Relaxed structures from a DFT study of the Ru adatom on Ru/Si-terminated CsCl-type RuSi(211)

They can include metastable forms and reference structures, such as a clean host or a free molecule. Learned potentials proposed many of the starting structures, and made any amorphous part.

The clean face (8 Ru and 8 Si atoms), relaxed in r2SCAN with the first 6 atoms held:
16
Lattice="4.1207 0 0 0 5.0468 0 0 0 23" pbc="T T F"
Si 2.06 0.841 6.5
Ru 2.06 3.365 6.5
Ru 0 0 7.689
Si 0 2.523 7.689
Ru 2.06 1.682 8.879
Si 2.06 4.206 8.879
Si 0 0.818 9.996
Ru 0 3.35 10.036
Ru 2.06 5.015 11.225
Si 2.06 2.488 11.288
Ru 0 1.655 12.348
Si 0 4.196 12.41
Ru 2.06 3.271 13.584
Si 2.06 0.801 13.773
Ru 0 5.003 14.628
Si 0 2.46 14.69

A slab (48 Ru and 48 Si atoms), relaxed in r2SCAN with the first 36 atoms held:
96
Lattice="12.362 0 0 0 10.0935 0 0 0 23" pbc="T T F"
Si 2.06 0.841 6.5
Si 6.181 0.841 6.5
Si 10.302 0.841 6.5
Ru 2.06 3.365 6.5
Ru 6.181 3.365 6.5
Ru 10.302 3.365 6.5
Si 2.06 5.888 6.5
Si 6.181 5.888 6.5
Si 10.302 5.888 6.5
Ru 2.06 8.411 6.5
Ru 6.181 8.411 6.5
Ru 10.302 8.411 6.5
Ru 0 0 7.689
Ru 4.121 0 7.689
Ru 8.241 0 7.689
Si 0 2.523 7.689
Si 4.121 2.523 7.689
Si 8.241 2.523 7.689
Ru 0 5.047 7.689
Ru 4.121 5.047 7.689
Ru 8.241 5.047 7.689
Si 0 7.57 7.689
Si 4.121 7.57 7.689
Si 8.241 7.57 7.689
Ru 2.06 1.682 8.879
Ru 6.181 1.682 8.879
Ru 10.302 1.682 8.879
Si 2.06 4.206 8.879
Si 6.181 4.206 8.879
Si 10.302 4.206 8.879
Ru 2.06 6.729 8.879
Ru 6.181 6.729 8.879
Ru 10.302 6.729 8.879
Si 2.06 9.252 8.879
Si 6.181 9.252 8.879
Si 10.302 9.252 8.879
Si 0 0.815 9.995
Si 4.121 0.815 9.995
Si 8.241 0.815 9.995
Ru 0 3.345 10.038
Ru 4.121 3.345 10.038
Ru 8.241 3.345 10.038
Si 0 5.861 9.995
Si 4.121 5.861 9.995
Si 8.241 5.861 9.995
Ru 0 8.392 10.038
Ru 4.121 8.392 10.038
Ru 8.241 8.392 10.038
Ru 2.06 5.014 11.22
Ru 6.181 5.014 11.22
Ru 10.302 5.014 11.22
Ru 2.06 10.061 11.22
Ru 6.181 10.061 11.22
Ru 10.302 10.061 11.22
Si 2.06 2.485 11.286
Si 6.181 2.485 11.286
Si 10.302 2.485 11.286
Si 2.06 7.532 11.286
Si 6.181 7.532 11.286
Si 10.302 7.532 11.286
Ru 0 1.647 12.348
Ru 4.121 1.647 12.348
Ru 8.241 1.647 12.348
Ru 0 6.694 12.348
Ru 4.121 6.694 12.348
Ru 8.241 6.694 12.348
Si 0 4.191 12.411
Si 4.121 4.191 12.411
Si 8.241 4.191 12.411
Si 0 9.238 12.411
Si 4.121 9.238 12.411
Si 8.241 9.238 12.411
Ru 2.06 3.267 13.577
Ru 6.181 3.267 13.577
Ru 10.302 3.267 13.577
Ru 2.06 8.314 13.577
Ru 6.181 8.314 13.577
Ru 10.302 8.314 13.577
Si 2.06 0.799 13.772
Si 6.181 0.799 13.772
Si 10.302 0.799 13.772
Si 2.06 5.846 13.772
Si 6.181 5.846 13.772
Si 10.302 5.846 13.772
Ru 0 4.995 14.63
Ru 4.121 4.995 14.63
Ru 8.241 4.995 14.63
Ru 0 10.042 14.63
Ru 4.121 10.042 14.63
Ru 8.241 10.042 14.63
Si 0 2.452 14.693
Si 4.121 2.452 14.693
Si 8.241 2.452 14.693
Si 0 7.498 14.693
Si 4.121 7.498 14.693
Si 8.241 7.498 14.693

A slab (49 Ru and 48 Si atoms), relaxed in r2SCAN with the first 36 atoms held:
97
Lattice="12.362 0 0 0 10.0935 0 0 0 23" pbc="T T F"
Si 2.06 0.841 6.5
Si 6.181 0.841 6.5
Si 10.302 0.841 6.5
Ru 2.06 3.365 6.5
Ru 6.181 3.365 6.5
Ru 10.302 3.365 6.5
Si 2.06 5.888 6.5
Si 6.181 5.888 6.5
Si 10.302 5.888 6.5
Ru 2.06 8.411 6.5
Ru 6.181 8.411 6.5
Ru 10.302 8.411 6.5
Ru 0 0 7.689
Ru 4.121 0 7.689
Ru 8.241 0 7.689
Si 0 2.523 7.689
Si 4.121 2.523 7.689
Si 8.241 2.523 7.689
Ru 0 5.047 7.689
Ru 4.121 5.047 7.689
Ru 8.241 5.047 7.689
Si 0 7.57 7.689
Si 4.121 7.57 7.689
Si 8.241 7.57 7.689
Ru 2.06 1.682 8.879
Ru 6.181 1.682 8.879
Ru 10.302 1.682 8.879
Si 2.06 4.206 8.879
Si 6.181 4.206 8.879
Si 10.302 4.206 8.879
Ru 2.06 6.729 8.879
Ru 6.181 6.729 8.879
Ru 10.302 6.729 8.879
Si 2.06 9.252 8.879
Si 6.181 9.252 8.879
Si 10.302 9.252 8.879
Si 4.123 0.812 9.989
Si 8.241 0.806 10
Si 12.36 0.812 9.989
Ru 4.135 3.33 10.041
Ru 12.348 3.33 10.041
Si 0.005 5.862 9.995
Si 4.116 5.862 9.995
Si 8.241 5.864 9.996
Ru 0.015 8.404 10.045
Ru 4.106 8.404 10.045
Ru 8.241 8.389 10.043
Ru 8.241 3.346 10.051
Ru 2.06 5.005 11.147
Ru 6.171 5.021 11.225
Ru 10.312 5.021 11.225
Ru 6.181 10.063 11.219
Ru 10.302 10.063 11.219
Si 2.06 2.488 11.296
Si 6.196 2.501 11.276
Si 10.287 2.501 11.276
Si 2.06 7.504 11.273
Si 6.162 7.535 11.286
Si 10.321 7.535 11.286
Ru 2.06 10.087 11.285
Ru 8.241 6.686 12.349
Ru 4.152 1.649 12.353
Ru 8.241 1.645 12.363
Ru 12.331 1.649 12.353
Si 0.009 4.242 12.412
Si 4.112 4.242 12.412
Si 8.241 4.188 12.431
Ru 0.005 6.714 12.356
Ru 4.116 6.714 12.356
Si 0.042 9.245 12.443
Si 4.079 9.245 12.444
Si 8.241 9.229 12.414
Ru 2.06 3.455 13.529
Ru 6.171 3.269 13.581
Ru 10.312 3.269 13.58
Ru 2.06 8.299 13.638
Ru 6.203 8.324 13.568
Ru 10.28 8.324 13.568
Si 6.218 5.849 13.734
Si 10.265 5.849 13.733
Si 6.238 0.82 13.768
Si 10.245 0.82 13.768
Ru 2.06 0.967 13.899
Si 2.06 5.994 14.374
Si 0.052 2.423 14.652
Si 4.068 2.423 14.652
Si 8.241 2.466 14.711
Ru 4.182 5.018 14.66
Ru 8.241 4.998 14.654
Ru 12.3 5.018 14.66
Si 4.202 7.465 14.722
Si 8.241 7.505 14.692
Si 12.281 7.464 14.722
Ru 4.229 9.949 14.702
Ru 12.254 9.949 14.702
Ru 8.241 10.04 14.657
Si 2.06 9.605 15.746

A slab (49 Ru and 48 Si atoms), relaxed in r2SCAN with the first 36 atoms held:
97
Lattice="12.362 0 0 0 10.0935 0 0 0 23" pbc="T T F"
Si 2.06 0.841 6.5
Si 6.181 0.841 6.5
Si 10.302 0.841 6.5
Ru 2.06 3.365 6.5
Ru 6.181 3.365 6.5
Ru 10.302 3.365 6.5
Si 2.06 5.888 6.5
Si 6.181 5.888 6.5
Si 10.302 5.888 6.5
Ru 2.06 8.411 6.5
Ru 6.181 8.411 6.5
Ru 10.302 8.411 6.5
Ru 0 0 7.689
Ru 4.121 0 7.689
Ru 8.241 0 7.689
Si 0 2.523 7.689
Si 4.121 2.523 7.689
Si 8.241 2.523 7.689
Ru 0 5.047 7.689
Ru 4.121 5.047 7.689
Ru 8.241 5.047 7.689
Si 0 7.57 7.689
Si 4.121 7.57 7.689
Si 8.241 7.57 7.689
Ru 2.06 1.682 8.879
Ru 6.181 1.682 8.879
Ru 10.302 1.682 8.879
Si 2.06 4.206 8.879
Si 6.181 4.206 8.879
Si 10.302 4.206 8.879
Ru 2.06 6.729 8.879
Ru 6.181 6.729 8.879
Ru 10.302 6.729 8.879
Si 2.06 9.252 8.879
Si 6.181 9.252 8.879
Si 10.302 9.252 8.879
Si 4.13 0.813 9.998
Si 8.243 0.82 10
Si 12.353 0.812 10.021
Ru 4.109 3.343 10.023
Ru 8.263 3.339 10.024
Si 0.002 5.875 9.999
Si 4.13 5.858 10.005
Si 8.235 5.863 9.999
Ru 0.007 8.405 10.021
Ru 8.226 8.395 10.027
Ru 12.354 3.339 10.05
Ru 4.128 8.383 10.056
Si 2.044 2.445 11.212
Ru 2.065 5.025 11.216
Ru 6.193 4.985 11.165
Ru 10.292 5.023 11.219
Ru 10.287 10.046 11.178
Ru 2.072 10.061 11.222
Ru 6.19 10.07 11.234
Si 6.194 2.504 11.297
Si 10.299 2.478 11.32
Si 2.084 7.518 11.278
Si 6.178 7.523 11.307
Si 10.277 7.547 11.293
Ru 4.132 1.679 12.338
Ru 8.243 6.719 12.339
Ru 12.345 6.734 12.328
Ru 12.349 1.617 12.405
Ru 8.218 1.694 12.356
Si 4.13 4.204 12.442
Si 8.263 4.217 12.447
Si 12.346 4.183 12.386
Ru 4.142 6.657 12.383
Si 12.348 9.232 12.418
Si 4.127 9.259 12.419
Si 8.255 9.267 12.44
Ru 2.028 3.278 13.463
Ru 6.172 3.343 13.599
Ru 10.352 3.294 13.598
Ru 2.085 8.309 13.554
Ru 6.156 8.313 13.599
Ru 10.292 8.347 13.595
Si 6.182 0.816 13.729
Si 2.064 5.909 13.729
Si 10.249 5.905 13.702
Si 2.019 0.831 13.806
Si 10.382 0.992 14.27
Si 6.11 5.982 14.326
Ru 4.1 0.001 14.633
Ru 8.25 0.012 14.649
Ru 0.006 5.063 14.586
Si 4.151 2.453 14.673
Si 8.275 2.506 14.673
Ru 3.99 4.939 14.735
Ru 8.237 5.056 14.664
Si 0.052 7.488 14.717
Si 4.093 7.503 14.745
Si 8.201 7.543 14.679
Ru 0.031 9.946 14.678
Ru 0.199 2.418 15.033
Si 1.847 4.101 15.755

A slab (49 Ru and 48 Si atoms), relaxed in r2SCAN with the first 36 atoms held:
97
Lattice="12.362 0 0 0 10.0935 0 0 0 23" pbc="T T F"
Si 2.06 0.841 6.5
Si 6.181 0.841 6.5
Si 10.302 0.841 6.5
Ru 2.06 3.365 6.5
Ru 6.181 3.365 6.5
Ru 10.302 3.365 6.5
Si 2.06 5.888 6.5
Si 6.181 5.888 6.5
Si 10.302 5.888 6.5
Ru 2.06 8.411 6.5
Ru 6.181 8.411 6.5
Ru 10.302 8.411 6.5
Ru 0 0 7.689
Ru 4.121 0 7.689
Ru 8.241 0 7.689
Si 0 2.523 7.689
Si 4.121 2.523 7.689
Si 8.241 2.523 7.689
Ru 0 5.047 7.689
Ru 4.121 5.047 7.689
Ru 8.241 5.047 7.689
Si 0 7.57 7.689
Si 4.121 7.57 7.689
Si 8.241 7.57 7.689
Ru 2.06 1.682 8.879
Ru 6.181 1.682 8.879
Ru 10.302 1.682 8.879
Si 2.06 4.206 8.879
Si 6.181 4.206 8.879
Si 10.302 4.206 8.879
Ru 2.06 6.729 8.879
Ru 6.181 6.729 8.879
Ru 10.302 6.729 8.879
Si 2.06 9.252 8.879
Si 6.181 9.252 8.879
Si 10.302 9.252 8.879
Si 4.127 0.811 10.005
Si 8.237 0.812 10
Si 12.357 0.827 10.031
Ru 4.129 3.347 10.029
Ru 8.245 3.34 10.036
Ru 12.358 3.361 10.031
Si 4.126 5.86 10.004
Si 8.24 5.855 10.006
Si 12.361 5.866 10.002
Ru 4.125 8.384 10.042
Ru 8.242 8.388 10.039
Ru 12.355 8.407 10.039
Si 2.058 2.471 11.219
Ru 2.067 5.043 11.185
Ru 6.192 5.004 11.223
Ru 10.297 5.014 11.215
Ru 2.076 10.057 11.208
Ru 6.18 10.051 11.216
Ru 10.277 10.051 11.234
Si 6.181 2.492 11.292
Si 10.285 2.486 11.286
Si 2.07 7.521 11.252
Si 6.191 7.542 11.29
Si 10.306 7.53 11.288
Ru 12.352 1.634 12.32
Ru 4.122 1.654 12.34
Ru 12.358 6.686 12.339
Ru 8.211 1.648 12.351
Si 4.074 4.183 12.42
Si 8.273 4.17 12.447
Ru 4.163 6.686 12.371
Ru 8.242 6.697 12.359
Si 4.138 9.242 12.421
Si 8.251 9.235 12.44
Si 12.356 9.228 12.431
Si 0.004 4.154 12.486
Ru 2.065 3.35 13.456
Ru 10.279 3.294 13.544
Ru 2.085 8.296 13.515
Ru 6.147 3.289 13.587
Ru 6.197 8.34 13.603
Ru 10.318 8.289 13.595
Si 2.042 0.819 13.656
Si 10.41 0.764 13.729
Si 10.273 5.824 13.72
Si 2.086 5.88 13.72
Si 6.213 5.867 13.739
Si 6.199 0.811 13.833
Ru 4.121 10.06 14.635
Ru 8.306 10.09 14.646
Si 8.208 2.485 14.682
Ru 4.104 4.999 14.673
Ru 8.231 5.029 14.663
Ru 0.068 5.085 14.689
Si 0.078 7.535 14.696
Si 4.088 7.525 14.712
Si 8.247 7.537 14.702
Ru 0.097 9.988 14.655
Si 4.143 2.463 14.767
Ru 2.143 1.803 15.755
Si 2.047 4.152 15.756

A slab (49 Ru and 48 Si atoms), relaxed in r2SCAN with the first 36 atoms held:
97
Lattice="12.362 0 0 0 10.0935 0 0 0 23" pbc="T T F"
Si 2.06 0.841 6.5
Si 6.181 0.841 6.5
Si 10.302 0.841 6.5
Ru 2.06 3.365 6.5
Ru 6.181 3.365 6.5
Ru 10.302 3.365 6.5
Si 2.06 5.888 6.5
Si 6.181 5.888 6.5
Si 10.302 5.888 6.5
Ru 2.06 8.411 6.5
Ru 6.181 8.411 6.5
Ru 10.302 8.411 6.5
Ru 0 0 7.689
Ru 4.121 0 7.689
Ru 8.241 0 7.689
Si 0 2.523 7.689
Si 4.121 2.523 7.689
Si 8.241 2.523 7.689
Ru 0 5.047 7.689
Ru 4.121 5.047 7.689
Ru 8.241 5.047 7.689
Si 0 7.57 7.689
Si 4.121 7.57 7.689
Si 8.241 7.57 7.689
Ru 2.06 1.682 8.879
Ru 6.181 1.682 8.879
Ru 10.302 1.682 8.879
Si 2.06 4.206 8.879
Si 6.181 4.206 8.879
Si 10.302 4.206 8.879
Ru 2.06 6.729 8.879
Ru 6.181 6.729 8.879
Ru 10.302 6.729 8.879
Si 2.06 9.252 8.879
Si 6.181 9.252 8.879
Si 10.302 9.252 8.879
Si 0.003 0.824 9.997
Si 4.118 0.824 9.997
Si 8.241 0.816 10.004
Ru 4.125 3.354 10.04
Ru 8.241 3.353 10.045
Ru 12.358 3.354 10.04
Si 4.126 5.866 10.013
Si 8.241 5.869 9.997
Si 12.356 5.866 10.013
Ru 4.146 8.389 10.025
Ru 8.241 8.39 10.039
Ru 12.337 8.389 10.025
Ru 2.06 10.056 11.117
Ru 2.06 5 11.233
Ru 6.184 5.022 11.242
Ru 10.299 5.022 11.242
Si 2.06 7.514 11.213
Ru 6.196 10.05 11.235
Ru 10.287 10.05 11.235
Si 2.06 2.437 11.313
Si 6.174 2.489 11.304
Si 10.309 2.49 11.304
Si 6.177 7.541 11.302
Si 10.306 7.541 11.302
Ru 4.164 1.657 12.354
Ru 8.241 1.661 12.364
Ru 12.318 1.658 12.354
Si 0.008 4.201 12.424
Si 4.113 4.201 12.424
Si 8.241 4.197 12.432
Ru 0.019 6.715 12.354
Ru 4.102 6.715 12.354
Ru 8.242 6.715 12.364
Si 0.023 9.274 12.383
Si 4.098 9.274 12.383
Si 8.241 9.223 12.452
Ru 2.061 8.465 13.426
Ru 2.061 3.222 13.588
Ru 6.189 3.297 13.61
Ru 10.293 3.297 13.61
Ru 6.134 8.306 13.608
Ru 10.349 8.306 13.608
Si 2.06 5.827 13.67
Si 6.167 5.837 13.73
Si 10.316 5.838 13.731
Si 6.188 0.813 13.784
Si 10.294 0.814 13.784
Si 2.061 0.976 14.515
Ru 0.016 5.025 14.644
Ru 4.105 5.026 14.644
Ru 0.023 10.002 14.648
Ru 4.098 10.001 14.649
Si 4.129 2.453 14.703
Si 8.242 2.472 14.714
Si 12.354 2.453 14.703
Ru 8.241 5.037 14.65
Si 8.242 7.542 14.685
Ru 8.241 10.068 14.652
Si 0.204 7.499 14.823
Si 3.916 7.499 14.824
Ru 2.059 8.59 15.949

A slab (49 Ru and 48 Si atoms), relaxed in r2SCAN with the first 36 atoms held:
97
Lattice="12.362 0 0 0 10.0935 0 0 0 23" pbc="T T F"
Si 2.06 0.841 6.5
Si 6.181 0.841 6.5
Si 10.302 0.841 6.5
Ru 2.06 3.365 6.5
Ru 6.181 3.365 6.5
Ru 10.302 3.365 6.5
Si 2.06 5.888 6.5
Si 6.181 5.888 6.5
Si 10.302 5.888 6.5
Ru 2.06 8.411 6.5
Ru 6.181 8.411 6.5
Ru 10.302 8.411 6.5
Ru 0 0 7.689
Ru 4.121 0 7.689
Ru 8.241 0 7.689
Si 0 2.523 7.689
Si 4.121 2.523 7.689
Si 8.241 2.523 7.689
Ru 0 5.047 7.689
Ru 4.121 5.047 7.689
Ru 8.241 5.047 7.689
Si 0 7.57 7.689
Si 4.121 7.57 7.689
Si 8.241 7.57 7.689
Ru 2.06 1.682 8.879
Ru 6.181 1.682 8.879
Ru 10.302 1.682 8.879
Si 2.06 4.206 8.879
Si 6.181 4.206 8.879
Si 10.302 4.206 8.879
Ru 2.06 6.729 8.879
Ru 6.181 6.729 8.879
Ru 10.302 6.729 8.879
Si 2.06 9.252 8.879
Si 6.181 9.252 8.879
Si 10.302 9.252 8.879
Si 4.124 0.817 10.002
Si 8.241 0.816 9.995
Si 12.359 0.817 10.002
Ru 4.123 3.346 10.038
Ru 8.241 3.345 10.036
Ru 12.36 3.346 10.038
Si 0 5.864 9.994
Si 4.121 5.864 9.994
Si 8.241 5.857 9.999
Ru 4.126 8.399 10.039
Ru 8.241 8.39 10.04
Ru 12.357 8.399 10.039
Ru 2.06 5.046 11.194
Ru 6.18 4.998 11.236
Ru 10.302 4.998 11.236
Ru 2.061 10.053 11.219
Ru 6.189 10.065 11.224
Ru 10.294 10.065 11.224
Si 2.061 2.494 11.258
Si 6.184 2.487 11.295
Si 10.299 2.487 11.295
Si 2.061 7.527 11.27
Si 6.189 7.532 11.286
Si 10.293 7.532 11.286
Ru 0.001 1.64 12.349
Ru 4.12 1.64 12.349
Ru 4.136 6.697 12.345
Ru 12.347 6.697 12.345
Ru 8.241 1.661 12.355
Si 0.012 4.191 12.417
Si 4.109 4.191 12.417
Si 8.241 4.179 12.424
Ru 8.241 6.685 12.35
Si 4.135 9.223 12.422
Si 8.241 9.239 12.414
Si 12.348 9.223 12.422
Ru 2.06 3.334 13.485
Si 2.06 0.728 13.617
Ru 6.156 3.241 13.607
Ru 10.327 3.241 13.607
Ru 2.06 8.283 13.555
Ru 6.2 8.316 13.582
Ru 10.284 8.315 13.582
Si 6.16 0.764 13.74
Si 10.323 0.764 13.739
Si 2.06 5.807 13.695
Si 6.19 5.838 13.773
Si 10.293 5.838 13.771
Ru 4.124 5.018 14.636
Ru 8.242 4.981 14.635
Ru 12.358 5.018 14.635
Ru 0.021 10.03 14.642
Ru 4.098 10.03 14.642
Ru 8.242 10.064 14.636
Si 8.242 2.454 14.694
Si 4.14 7.527 14.684
Si 8.242 7.495 14.707
Si 12.343 7.527 14.684
Si 0.057 2.503 14.766
Si 4.063 2.503 14.766
Ru 2.061 1.677 15.692

A slab (64 Ru and 64 Si atoms), relaxed in r2SCAN with the first 48 atoms held:
128
Lattice="8.2413 -10.0935 0 8.2413 10.0935 0 0 0 23" pbc="T T F"
Ru 6.181 -6.729 6.5
Ru 10.302 -6.729 6.5
Si 6.181 -4.206 6.5
Si 10.302 -4.206 6.5
Ru 2.06 -1.682 6.5
Ru 6.181 -1.682 6.5
Ru 10.302 -1.682 6.5
Ru 14.422 -1.682 6.5
Si 2.06 0.841 6.5
Si 6.181 0.841 6.5
Si 10.302 0.841 6.5
Si 14.422 0.841 6.5
Ru 6.181 3.365 6.5
Ru 10.302 3.365 6.5
Si 6.181 5.888 6.5
Si 10.302 5.888 6.5
Si 8.241 -7.57 7.689
Ru 4.121 -5.047 7.689
Ru 8.241 -5.047 7.689
Si 4.121 -2.523 7.689
Si 8.241 -2.523 7.689
Si 12.362 -2.523 7.689
Ru 0 0 7.689
Ru 4.121 0 7.689
Ru 8.241 0 7.689
Ru 12.362 0 7.689
Si 4.121 2.523 7.689
Si 8.241 2.523 7.689
Si 12.362 2.523 7.689
Ru 4.121 5.047 7.689
Ru 8.241 5.047 7.689
Si 8.241 7.57 7.689
Si 6.181 -5.888 8.879
Si 10.302 -5.888 8.879
Ru 6.181 -3.365 8.879
Ru 10.302 -3.365 8.879
Si 2.06 -0.841 8.879
Si 6.181 -0.841 8.879
Si 10.302 -0.841 8.879
Si 14.422 -0.841 8.879
Ru 2.06 1.682 8.879
Ru 6.181 1.682 8.879
Ru 10.302 1.682 8.879
Ru 14.422 1.682 8.879
Si 6.181 4.206 8.879
Si 10.302 4.206 8.879
Ru 6.181 6.729 8.879
Ru 10.302 6.729 8.879
Si 8.241 -9.278 9.994
Ru 8.241 -6.746 10.035
Si 4.121 -4.231 9.994
Si 8.241 -4.231 9.994
Si 12.362 -4.231 9.994
Ru 4.121 -1.7 10.035
Ru 8.241 -1.7 10.035
Ru 12.362 -1.7 10.035
Si 4.121 0.815 9.994
Si 8.241 0.815 9.994
Si 12.362 0.815 9.994
Ru 4.121 3.347 10.035
Ru 8.241 3.347 10.035
Ru 12.362 3.347 10.035
Si 8.241 5.862 9.994
Ru 8.241 8.394 10.035
Ru 6.181 -5.082 11.221
Ru 10.302 -5.082 11.221
Ru 2.06 -0.035 11.221
Ru 6.181 -0.035 11.221
Ru 10.302 -0.035 11.221
Ru 14.422 -0.035 11.221
Ru 6.181 5.012 11.221
Ru 10.302 5.012 11.221
Si 6.181 -2.563 11.283
Si 10.302 -2.563 11.283
Si 2.06 2.484 11.283
Si 6.181 2.484 11.283
Si 10.302 2.484 11.283
Si 14.422 2.484 11.283
Si 6.181 7.531 11.283
Si 10.302 7.531 11.283
Ru 8.241 -8.445 12.341
Ru 4.121 -3.398 12.341
Ru 8.241 -3.398 12.341
Ru 12.362 -3.398 12.341
Ru 4.121 1.649 12.341
Ru 8.241 1.649 12.341
Ru 12.362 1.649 12.341
Ru 8.241 6.696 12.341
Si 8.241 -5.904 12.405
Si 4.121 -0.857 12.405
Si 8.241 -0.857 12.405
Si 12.362 -0.857 12.405
Si 4.121 4.19 12.405
Si 8.241 4.19 12.405
Si 12.362 4.19 12.405
Si 8.241 9.237 12.405
Ru 6.181 -6.831 13.576
Ru 10.302 -6.831 13.576
Ru 2.06 -1.784 13.576
Ru 6.181 -1.784 13.576
Ru 10.302 -1.784 13.576
Ru 14.422 -1.784 13.576
Ru 6.181 3.263 13.576
Ru 10.302 3.263 13.576
Si 6.181 -4.252 13.767
Si 10.302 -4.252 13.767
Si 2.06 0.795 13.767
Si 6.181 0.795 13.767
Si 10.302 0.795 13.767
Si 14.422 0.795 13.767
Si 6.181 5.841 13.767
Si 10.302 5.841 13.767
Ru 8.241 -5.097 14.623
Ru 4.121 -0.051 14.623
Ru 8.241 -0.051 14.623
Ru 12.362 -0.051 14.623
Ru 4.121 4.996 14.623
Ru 8.241 4.996 14.623
Ru 12.362 4.996 14.623
Ru 8.241 10.043 14.623
Si 8.241 -7.639 14.687
Si 4.121 -2.592 14.687
Si 8.241 -2.592 14.687
Si 12.362 -2.593 14.687
Si 4.121 2.454 14.687
Si 8.241 2.454 14.687
Si 12.362 2.454 14.687
Si 8.241 7.501 14.687

A slab (65 Ru and 64 Si atoms), relaxed in r2SCAN with the first 48 atoms held:
129
Lattice="8.2413 -10.0935 0 8.2413 10.0935 0 0 0 23" pbc="T T F"
Ru 6.181 -6.729 6.5
Ru 10.302 -6.729 6.5
Si 6.181 -4.206 6.5
Si 10.302 -4.206 6.5
Ru 2.06 -1.682 6.5
Ru 6.181 -1.682 6.5
Ru 10.302 -1.682 6.5
Ru 14.422 -1.682 6.5
Si 2.06 0.841 6.5
Si 6.181 0.841 6.5
Si 10.302 0.841 6.5
Si 14.422 0.841 6.5
Ru 6.181 3.365 6.5
Ru 10.302 3.365 6.5
Si 6.181 5.888 6.5
Si 10.302 5.888 6.5
Si 8.241 -7.57 7.689
Ru 4.121 -5.047 7.689
Ru 8.241 -5.047 7.689
Si 4.121 -2.523 7.689
Si 8.241 -2.523 7.689
Si 12.362 -2.523 7.689
Ru 0 0 7.689
Ru 4.121 0 7.689
Ru 8.241 0 7.689
Ru 12.362 0 7.689
Si 4.121 2.523 7.689
Si 8.241 2.523 7.689
Si 12.362 2.523 7.689
Ru 4.121 5.047 7.689
Ru 8.241 5.047 7.689
Si 8.241 7.57 7.689
Si 6.181 -5.888 8.879
Si 10.302 -5.888 8.879
Ru 6.181 -3.365 8.879
Ru 10.302 -3.365 8.879
Si 2.06 -0.841 8.879
Si 6.181 -0.841 8.879
Si 10.302 -0.841 8.879
Si 14.422 -0.841 8.879
Ru 2.06 1.682 8.879
Ru 6.181 1.682 8.879
Ru 10.302 1.682 8.879
Ru 14.422 1.682 8.879
Si 6.181 4.206 8.879
Si 10.302 4.206 8.879
Ru 6.181 6.729 8.879
Ru 10.302 6.729 8.879
Si 8.236 -9.281 9.987
Ru 8.216 -6.76 10.04
Si 4.119 -4.23 9.998
Si 8.246 -4.231 9.993
Si 12.357 -4.231 9.993
Ru 4.113 -1.691 10.042
Ru 8.247 -1.698 10.034
Ru 12.356 -1.698 10.034
Si 4.126 0.812 9.987
Si 8.239 0.812 9.996
Si 12.364 0.812 9.996
Ru 4.146 3.334 10.04
Ru 8.241 3.341 10.041
Ru 12.363 3.341 10.041
Si 8.243 5.863 9.998
Ru 8.249 8.403 10.042
Ru 10.302 -5.099 11.132
Ru 6.165 -5.072 11.222
Ru 6.186 -0.035 11.22
Ru 10.302 -0.027 11.228
Ru 14.417 -0.035 11.22
Ru 6.197 5.021 11.222
Ru 10.302 5.013 11.218
Si 6.19 -2.56 11.29
Si 10.302 -2.591 11.299
Ru 2.06 -0.005 11.267
Si 2.06 2.487 11.297
Si 6.206 2.499 11.272
Si 10.302 2.496 11.289
Si 14.398 2.499 11.272
Si 6.172 7.534 11.29
Si 10.302 7.53 11.251
Ru 8.21 -8.447 12.341
Ru 8.223 -3.395 12.333
Ru 12.38 -3.395 12.333
Ru 4.153 1.646 12.341
Si 8.246 -5.855 12.408
Ru 4.104 -3.38 12.356
Si 8.259 -0.857 12.413
Si 12.345 -0.857 12.413
Si 4.085 -0.848 12.436
Ru 8.25 1.652 12.357
Ru 12.353 1.652 12.357
Si 4.116 4.239 12.408
Si 8.241 4.201 12.422
Si 12.362 4.201 12.422
Ru 8.258 6.714 12.355
Si 8.277 9.245 12.436
Ru 10.302 -6.629 13.525
Ru 6.197 -6.832 13.573
Ru 2.06 -1.78 13.612
Ru 6.197 -1.763 13.571
Ru 10.302 -1.809 13.578
Ru 14.406 -1.763 13.571
Ru 6.165 3.262 13.574
Ru 10.302 3.287 13.591
Si 6.183 -4.241 13.72
Si 10.301 0.778 13.736
Si 6.179 5.853 13.72
Si 6.242 0.821 13.776
Si 14.361 0.821 13.776
Ru 2.06 0.982 13.895
Si 10.302 5.86 13.901
Si 10.302 -4.063 14.457
Si 8.292 -7.672 14.644
Ru 4.159 -5.085 14.645
Ru 8.257 -0.042 14.645
Ru 12.346 -0.042 14.645
Si 4.07 2.421 14.644
Ru 8.203 5.009 14.645
Ru 8.203 -5.079 14.655
Si 4.185 -2.624 14.716
Si 8.239 -2.586 14.69
Si 12.365 -2.586 14.69
Ru 4.222 -0.145 14.697
Si 8.235 2.47 14.688
Si 12.368 2.47 14.688
Ru 4.159 5.014 14.655
Si 8.177 7.469 14.716
Ru 8.139 9.948 14.697
Si 2.06 -0.502 15.734
